Relaxed structures from a DFT study of the reaction O-AlCl2* + H2O + H2O → O-AlCl(OH)* + HCl + H2O (co-reactant's ligand exchange; following O-H* + AlCl3 → O-AlCl2* + HCl; the grafted Al is bonded to one O and one OH of the surface) on α-cristobalite SiO2(101) with 4.9 single silanols per nm²

They can include metastable forms and reference structures, such as a clean host or a free molecule. Learned potentials proposed many of the starting structures, and made any amorphous part.

A slab (AlClH16O65Si32), relaxed in r2SCAN+rVV10 with the first 40 atoms held:
115
Lattice="12.8567 0 0 -2.0524 12.6918 0 0 0 25" pbc="T T F"
H 7.08 2.814 6
H 3.353 5.987 6
H -0.375 9.16 6
H 8.755 12.333 6
H 1.73 0.184 6.474
H 10.859 3.357 6.474
H 7.132 6.53 6.474
H 3.405 9.703 6.474
O 5.86 1.102 7.332
O 2.133 4.275 7.332
O 11.262 7.448 7.332
O 7.535 10.621 7.332
Si 6.589 2.542 7.355
Si 2.862 5.715 7.355
Si -0.866 8.888 7.355
Si 8.264 12.061 7.355
Si 2.254 0.294 7.843
O 9.266 0.518 7.774
Si 11.383 3.467 7.843
O 5.539 3.691 7.774
Si 7.656 6.64 7.843
O 1.812 6.864 7.774
Si 3.929 9.813 7.843
O 10.942 10.037 7.774
O 0 2.816 7.898
O 9.129 5.989 7.898
O 5.402 9.162 7.898
O 1.675 12.335 7.898
Si 5.232 0.017 8.345
O 2.383 1.84 8.29
Si 1.505 3.19 8.345
O 11.512 5.013 8.29
Si 10.634 6.363 8.345
O 7.785 8.186 8.29
Si 6.907 9.536 8.345
O 4.058 11.358 8.29
O 7.806 2.577 8.414
O 4.078 5.75 8.414
O 0.351 8.923 8.414
O 9.48 12.096 8.414
Si 1.644 8.062 8.846
Si 9.107 1.72 8.855
O 10.408 2.674 8.866
Si 5.377 4.895 8.859
O 6.681 5.848 8.863
O 2.953 9.014 8.866
Si 10.784 11.237 8.854
O -0.776 12.198 8.861
O 5.233 0.669 9.822
O 1.535 3.835 9.82
O 10.646 7.006 9.823
O 6.949 10.155 9.836
O 1.396 7.447 10.315
O 8.926 1.153 10.364
O 5.185 4.367 10.375
O 10.621 10.658 10.351
O 0.072 2.17 11.223
O 9.21 5.338 11.249
O 1.745 11.681 11.228
Si 4.548 0.417 11.259
Si 0.86 3.586 11.259
Si 9.99 6.761 11.272
O 5.499 8.486 11.261
Si 6.31 9.884 11.285
O 3.559 1.623 11.645
O -0.166 4.787 11.585
O 8.972 7.964 11.621
O 5.276 11.098 11.606
Si 1.905 7.654 11.833
Si 9.415 1.367 11.897
Si 5.644 4.552 11.921
Si -1.752 10.878 11.886
O 3.376 7.003 11.997
O 7.123 3.95 12.142
O 10.882 0.767 12.159
O 2.069 9.218 12.171
O -0.289 10.259 12.154
O -1.642 12.449 12.239
O 9.482 2.924 12.298
O 5.756 0.426 12.356
Si 12.441 1.132 12.376
O 2.01 3.605 12.392
Si 8.669 4.318 12.392
O 5.739 6.106 12.377
O 11.157 6.775 12.388
Si 4.875 7.47 12.357
O 7.442 9.912 12.431
Si 1.273 10.614 12.377
Si -0.391 5.898 12.745
Si 5.032 12.281 12.655
O 8.36 0.542 12.837
Si 3.324 2.751 12.8
O 0.887 6.889 12.83
Si 8.801 9.082 12.791
O 10.03 10.127 12.824
O 4.609 3.738 12.852
O -0.169 1.817 13.833
O 4.962 8.315 13.753
O 1.658 11.223 13.796
O 8.867 5.011 13.852
O 4.61 11.51 14.106
H 0.735 1.761 14.178
O 2.965 2.097 14.225
H 9.773 5.048 14.189
O -0.738 5.167 14.156
O 8.678 8.395 14.245
H -0.376 4.286 14.304
H 8.466 7.458 14.287
H 5.045 10.654 14.271
H 4.504 8.003 14.539
H 3.615 1.527 14.705
Al 2.877 11.566 14.941
O 4.725 0.5 15.466
H 5.151 0.861 16.242
Cl 3.248 10.039 16.369
